Relaxed point defects in Ba2V2O7 (P-1)

Each is one defect in a periodic cell, named by the atoms that it adds and removes. Nearby atoms may have rearranged, and its site needn't be the most stable one. Unless it was free, the lattice is the bulk crystal's, which may come from another functional.

Sb in place of one V atom (Ba16O56SbV15, charge +2), loosely relaxed in HSE06:
88
Lattice="7.2898 -7.3438 -0.0011 7.382 7.3437 -0.0109 0.5724 2.1852 13.3829" pbc="T T T"
O 12.563 0.615 0.213
O 5.173 0.58 0.307
O 7.222 -2.233 0.575
O 7.278 5.11 0.637
O 10.33 2.348 0.679
O 2.991 2.408 0.754
V 8.466 -1.205 1.059
V 8.522 6.141 1.14
V 11.622 1.597 1.403
V 4.259 1.605 1.481
Ba 4.885 -1.872 1.939
Ba 12.174 -1.929 1.857
O 7.832 0.015 2.004
Ba 7.994 -4.565 2.056
O 9.449 -2.126 2.071
O 0.483 -0.02 2.113
Ba 8.09 2.78 2.059
O 9.503 5.194 2.132
O 5.221 -4.611 2.21
O 5.304 2.701 2.231
O 11.057 0.558 2.601
O 3.697 0.567 2.67
O 6.806 -2.551 3.98
O 9.781 -4.173 4.328
O 6.341 4.417 4.286
Ba 8.985 -0.822 4.366
O 9.652 3.449 4.494
O 7.65 1.646 4.635
Ba 9.172 6.176 4.621
O 7.575 -5.764 4.656
O 4.559 -1.257 4.684
O 11.75 -1.128 4.754
Ba 4.993 1.591 4.779
Ba 12.269 1.765 4.774
V 5.881 -2.086 5.31
V 1.617 2.256 5.4
V 8.847 2.425 5.531
V 5.524 5.195 5.478
O 2.637 1.029 5.933
O 9.937 1.219 5.939
O 5.432 -3.422 6.2
O 6.909 -0.948 6.277
O 6.734 6.113 6.376
O 4.572 3.992 6.502
O 8.648 -4.063 6.911
O 9.835 -1.407 7.015
O 8.297 3.239 7.06
O 9.892 5.597 7.19
O 5.303 1.045 7.45
O 12.649 1.061 7.393
Sb 10.232 -3.23 7.553
V 6.411 -0.166 7.841
V 6.331 7.116 7.876
V 9.382 4.292 8.079
O 9.173 -1.761 8.375
Ba 10.271 0.691 8.634
Ba 6.04 -4.06 8.73
Ba 2.988 0.381 8.664
O 10.682 3.418 8.714
O 7.628 7.773 8.7
O 7.581 0.628 8.756
O 5.639 -1.238 8.854
O 5.416 6.17 8.893
Ba 6.243 3.077 9.031
O 3.483 3.175 9.034
O 8.462 4.774 9.399
O 11.614 1.519 10.778
O 4.407 1.387 10.851
O 7.414 -5.073 11.207
O 5.708 -3.005 11.194
O 9.904 -0.578 11.157
O 9.983 6.75 11.199
O 5.774 4.319 11.335
Ba 7.194 6.779 11.31
Ba 7.056 -0.483 11.365
O 7.476 2.245 11.386
Ba 10.325 4.009 11.506
Ba 3.092 4.03 11.628
V 10.965 0.493 11.938
V 3.65 0.466 12.029
V 6.717 -3.92 12.188
V 6.773 3.419 12.347
O 7.929 -2.852 12.687
O 12.189 -0.331 12.715
O 4.826 -0.389 12.838
O 7.975 4.484 12.844
O 2.716 1.569 13.123
O 10.056 1.566 13.067

Sb in place of one V atom (Ba16O56SbV15), loosely relaxed in HSE06:
88
Lattice="7.2898 -7.3438 -0.0011 7.382 7.3437 -0.0109 0.5724 2.1852 13.3829" pbc="T T T"
O 5.17 0.619 0.292
O 12.499 0.612 0.309
O 7.3 -2.279 0.597
O 10.292 2.424 0.637
O 7.355 5.066 0.608
O 2.972 2.432 0.665
V 8.518 -1.222 1.094
V 8.573 6.122 1.113
V 4.243 1.672 1.428
V 11.554 1.675 1.421
Ba 4.973 -1.785 1.906
Ba 12.309 -1.789 1.889
O 0.498 -0.017 2.035
O 7.831 -0.021 2.019
Ba 8.011 -4.567 2.084
O 9.533 -2.129 2.085
Ba 8.067 2.779 2.093
O 9.583 5.216 2.113
O 5.189 -4.551 2.206
O 5.262 2.788 2.201
O 3.655 0.655 2.623
O 10.953 0.667 2.619
O 6.788 -2.593 3.999
O 6.827 4.743 4.011
O 9.659 -4.035 4.455
Ba 9.18 -1.068 4.547
O 9.687 3.356 4.461
O 7.556 -5.736 4.609
O 11.941 -1.146 4.611
O 7.602 1.636 4.644
Ba 9.234 6.191 4.606
O 4.613 -1.148 4.659
Ba 4.911 1.737 4.795
Ba 12.249 1.731 4.782
V 5.856 -2.087 5.309
V 5.879 5.269 5.3
V 8.789 -5.015 5.479
V 8.837 2.376 5.507
O 2.555 1.112 5.979
O 9.91 1.156 5.953
O 5.262 -3.385 6.16
O 5.283 3.975 6.165
O 6.935 -1.093 6.378
O 6.952 6.284 6.352
O 8.233 -4.082 6.951
O 8.319 3.255 7.008
O 9.974 -1.58 7.063
O 9.965 5.569 7.196
O 5.365 1.066 7.373
O 12.7 1.095 7.386
V 6.407 -0.173 7.849
V 6.453 7.188 7.845
Sb 9.39 -3.016 8.058
V 9.38 4.277 8.062
Ba 3.034 0.432 8.608
Ba 10.345 0.554 8.563
O 7.648 0.542 8.719
O 10.627 3.356 8.733
O 7.71 7.887 8.705
Ba 5.968 -4.006 8.8
O 3.383 3.199 8.796
Ba 6.069 3.306 8.77
O 5.523 -1.13 8.892
O 5.587 6.22 8.89
O 8.445 4.789 9.363
O 8.275 -2.603 9.494
O 4.316 1.478 10.8
O 11.616 1.533 10.76
O 10.014 -0.614 11.151
O 10.048 6.717 11.187
O 5.641 -3.043 11.298
Ba 7.175 -0.611 11.265
O 7.426 2.208 11.338
O 5.709 4.305 11.26
Ba 7.223 6.753 11.264
O 14.726 2.182 11.363
Ba 2.945 3.936 11.538
Ba 10.258 3.964 11.486
V 11.017 0.503 11.941
V 3.693 0.476 11.985
V 6.662 -3.952 12.284
V 6.721 3.401 12.258
O 12.277 -0.249 12.728
O 7.885 -2.9 12.79
O 4.946 -0.288 12.772
O 7.93 4.463 12.769
O 2.749 1.552 13.096
O 10.063 1.555 13.061

Sb in place of one V atom (Ba16O56SbV15, charge -1, atomic moments summing to 0.8 μB), relaxed in HSE06:
88
Lattice="7.2898 -7.3438 -0.0011 7.382 7.3437 -0.0109 0.5724 2.1852 13.3829" pbc="T T T"
O 5.177 0.622 0.31
O 12.472 0.637 0.299
O 7.313 -2.269 0.615
O 2.979 2.455 0.621
O 7.371 5.03 0.589
O 10.264 2.439 0.656
V 8.523 -1.209 1.126
V 8.577 6.11 1.078
V 4.229 1.698 1.413
V 11.543 1.7 1.426
Ba 4.974 -1.758 1.908
Ba 12.327 -1.75 1.889
O 0.458 -0.015 1.936
O 7.82 -0.011 2.043
Ba 8.023 -4.575 2.061
O 9.544 -2.111 2.115
Ba 8.049 2.781 2.123
O 9.581 5.246 2.123
O 5.183 -4.522 2.193
O 5.24 2.816 2.2
O 3.607 0.697 2.603
O 10.971 0.691 2.634
O 6.69 -2.623 3.995
O 6.831 4.778 4.01
O 9.547 -4.023 4.433
O 9.642 3.369 4.443
O 7.548 -5.882 4.458
O 4.597 -1.055 4.632
Ba 9.186 -1.146 4.647
O 11.944 -1.129 4.616
Ba 9.223 6.228 4.621
O 7.558 1.656 4.686
Ba 4.815 1.786 4.806
Ba 12.273 1.76 4.794
V 5.785 -2.057 5.299
V 5.887 5.296 5.308
V 8.658 -5.054 5.427
V 8.826 2.382 5.511
O 9.91 1.165 5.934
O 2.483 1.136 6.015
O 5.08 -3.306 6.134
O 5.297 3.997 6.167
O 6.9 -1.1 6.366
O 6.953 6.303 6.369
O 7.868 -4.192 6.728
O 8.35 3.27 7.021
O 9.982 -1.534 7.138
O 9.949 5.615 7.223
O 5.367 1.074 7.348
O 12.705 1.108 7.406
V 6.41 -0.16 7.833
Sb 9.481 -3.182 7.91
V 6.466 7.211 7.867
V 9.397 4.303 8.079
Ba 3.049 0.497 8.609
Ba 10.342 0.518 8.571
Ba 6.02 -3.948 8.74
O 7.643 0.57 8.705
O 10.653 3.398 8.744
O 7.727 7.897 8.73
Ba 6.108 3.301 8.786
O 5.53 -1.104 8.891
O 5.616 6.242 8.92
O 3.529 3.267 8.977
O 8.347 -2.685 9.365
O 8.454 4.784 9.39
O 4.415 1.407 10.815
O 11.593 1.543 10.784
Ba 7.179 -0.631 11.23
O 9.992 -0.598 11.189
O 10.073 6.703 11.173
O 5.649 -3.047 11.268
O 5.731 4.304 11.28
Ba 7.231 6.74 11.266
O 7.442 2.197 11.358
O 14.72 2.161 11.387
Ba 2.921 3.95 11.461
Ba 10.274 3.961 11.485
V 3.733 0.439 11.986
V 11.008 0.515 11.967
V 6.652 -3.953 12.274
V 6.734 3.392 12.274
O 12.283 -0.232 12.739
O 7.872 -2.895 12.769
O 4.959 -0.347 12.796
O 7.944 4.451 12.785
O 2.772 1.529 13.072
O 10.07 1.573 13.096

Sb in place of one V atom (Ba16O56SbV15, charge -2), loosely relaxed in HSE06:
88
Lattice="7.2898 -7.3438 -0.0011 7.382 7.3437 -0.0109 0.5724 2.1852 13.3829" pbc="T T T"
O 5.235 0.632 0.341
O 12.448 0.688 0.264
O 7.434 4.963 0.548
O 7.349 -2.22 0.649
O 3.037 2.495 0.566
O 10.271 2.484 0.725
V 8.587 6.114 1.001
V 8.572 -1.18 1.174
V 4.265 1.743 1.395
V 11.581 1.744 1.447
O 0.357 0.018 1.673
Ba 4.978 -1.733 1.892
Ba 12.402 -1.676 1.88
Ba 8.079 -4.572 2.018
O 9.594 -2.099 2.146
O 7.882 0.017 2.101
O 9.579 5.358 2.145
O 5.243 -4.481 2.182
Ba 8.057 2.796 2.173
O 5.253 2.868 2.208
O 3.591 0.768 2.571
O 11.07 0.716 2.661
O 6.605 -2.63 3.991
O 6.888 4.857 4
O 7.689 -6.149 4.164
O 9.612 3.341 4.438
O 9.348 -3.994 4.495
O 11.941 -1.167 4.596
O 4.629 -0.919 4.596
Ba 9.222 -1.241 4.741
Ba 9.276 6.164 4.699
O 7.513 1.67 4.753
Ba 4.691 1.85 4.821
Ba 12.419 1.76 4.873
V 8.481 -5.208 5.343
V 5.725 -2.014 5.282
V 5.919 5.325 5.301
V 8.827 2.354 5.534
O 9.913 1.133 5.936
O 2.386 1.092 6.048
O 4.878 -3.198 6.074
O 5.386 3.997 6.15
O 7.209 -4.713 6.329
O 6.888 -1.179 6.414
O 6.913 6.393 6.367
O 8.393 3.261 7.053
O 10.113 -1.604 7.198
O 5.307 1.048 7.306
O 9.92 5.638 7.311
O 12.563 1.065 7.533
V 6.355 -0.169 7.825
Sb 9.375 -3.196 7.941
V 6.42 7.232 7.91
V 9.413 4.289 8.138
Ba 10.26 0.437 8.628
Ba 2.985 0.58 8.594
Ba 6.047 -3.93 8.66
O 7.577 0.597 8.682
Ba 6.075 3.296 8.776
O 10.695 3.413 8.786
O 7.663 7.962 8.77
O 5.493 -1.104 8.899
O 3.523 3.319 8.945
O 5.68 6.177 8.958
O 8.422 -2.501 9.501
O 8.457 4.725 9.457
O 4.477 1.387 10.774
O 11.597 1.548 10.799
O 10.099 6.705 11.141
O 5.695 -3.074 11.216
Ba 7.212 -0.656 11.204
O 10.021 -0.58 11.281
O 5.768 4.28 11.298
Ba 7.26 6.709 11.263
O 14.781 2.142 11.432
O 7.481 2.161 11.385
Ba 2.936 3.982 11.416
Ba 10.347 3.977 11.521
V 3.781 0.428 11.942
V 11.05 0.543 12.015
V 6.686 -3.949 12.264
V 6.782 3.372 12.285
O 7.882 -2.869 12.763
O 4.984 -0.375 12.775
O 12.351 -0.193 12.76
O 7.997 4.427 12.789
O 2.828 1.518 13.021
O 10.127 1.608 13.149

Sb in place of one V atom (Ba16O56SbV15, charge +1, atomic moments summing to 0.8 μB), loosely relaxed in HSE06:
88
Lattice="7.2898 -7.3438 -0.0011 7.382 7.3437 -0.0109 0.5724 2.1852 13.3829" pbc="T T T"
O 12.539 0.619 0.222
O 5.195 0.576 0.285
O 7.267 -2.245 0.571
O 10.343 2.423 0.643
O 7.309 5.073 0.64
O 3.005 2.412 0.694
V 8.49 -1.198 1.079
V 8.532 6.13 1.138
V 4.277 1.627 1.434
V 11.61 1.641 1.385
Ba 12.211 -1.894 1.883
Ba 4.919 -1.841 1.915
Ba 8.023 -4.564 2.046
O 7.823 0.006 2.021
O 9.487 -2.111 2.082
Ba 8.103 2.752 2.062
O 9.526 5.208 2.138
O 7.845 7.307 2.092
O 5.236 -4.593 2.192
O 5.324 2.733 2.173
O 3.718 0.601 2.632
O 11.004 0.627 2.58
O 6.79 -2.566 3.963
O 9.79 -4.192 4.234
O 6.31 4.311 4.386
Ba 9.05 -0.875 4.47
O 9.563 3.493 4.464
O 7.6 -5.76 4.641
O 11.828 -1.11 4.63
Ba 9.16 6.206 4.634
O 4.554 -1.238 4.659
O 7.653 1.595 4.661
Ba 4.987 1.686 4.768
Ba 12.313 1.727 4.758
V 5.854 -2.102 5.287
V 8.933 -5.049 5.368
V 8.832 2.438 5.524
V 5.459 5.174 5.504
O 2.653 1.058 5.915
O 9.983 1.288 5.916
O 5.368 -3.433 6.164
O 6.892 -1.027 6.314
O 6.687 6.084 6.427
O 4.473 4.054 6.492
O 8.622 -3.987 6.807
O 9.936 -1.277 6.984
O 8.304 3.227 7.079
O 9.851 5.629 7.201
O 5.347 1.075 7.415
O 12.674 1.086 7.4
Sb 10.046 -2.99 7.64
V 6.387 -0.188 7.834
V 6.339 7.131 7.895
V 9.376 4.305 8.087
Ba 2.99 0.465 8.613
Ba 10.279 0.7 8.604
Ba 6.147 -4.014 8.701
O 10.697 3.456 8.706
O 7.66 7.791 8.685
O 5.541 -1.204 8.844
O 7.611 0.509 8.756
O 3.467 3.228 8.936
Ba 6.192 3.129 8.975
O 5.436 6.241 8.973
O 8.759 -2.558 9.174
O 8.452 4.76 9.418
O 4.354 1.484 10.824
O 11.621 1.58 10.786
O 5.735 -3.019 11.194
O 9.953 -0.531 11.164
O 10.012 6.779 11.171
O 7.414 -5.124 11.263
Ba 7.134 -0.548 11.327
O 7.444 2.215 11.334
O 5.772 4.324 11.325
Ba 7.215 6.762 11.294
Ba 10.354 4.041 11.471
Ba 3.045 4.05 11.539
V 10.995 0.549 11.949
V 3.665 0.507 11.998
V 6.719 -3.942 12.205
V 6.78 3.399 12.306
O 7.93 -2.881 12.721
O 12.235 -0.257 12.724
O 4.882 -0.323 12.775
O 8.001 4.443 12.81
O 2.723 1.566 13.126
O 10.063 1.603 13.083
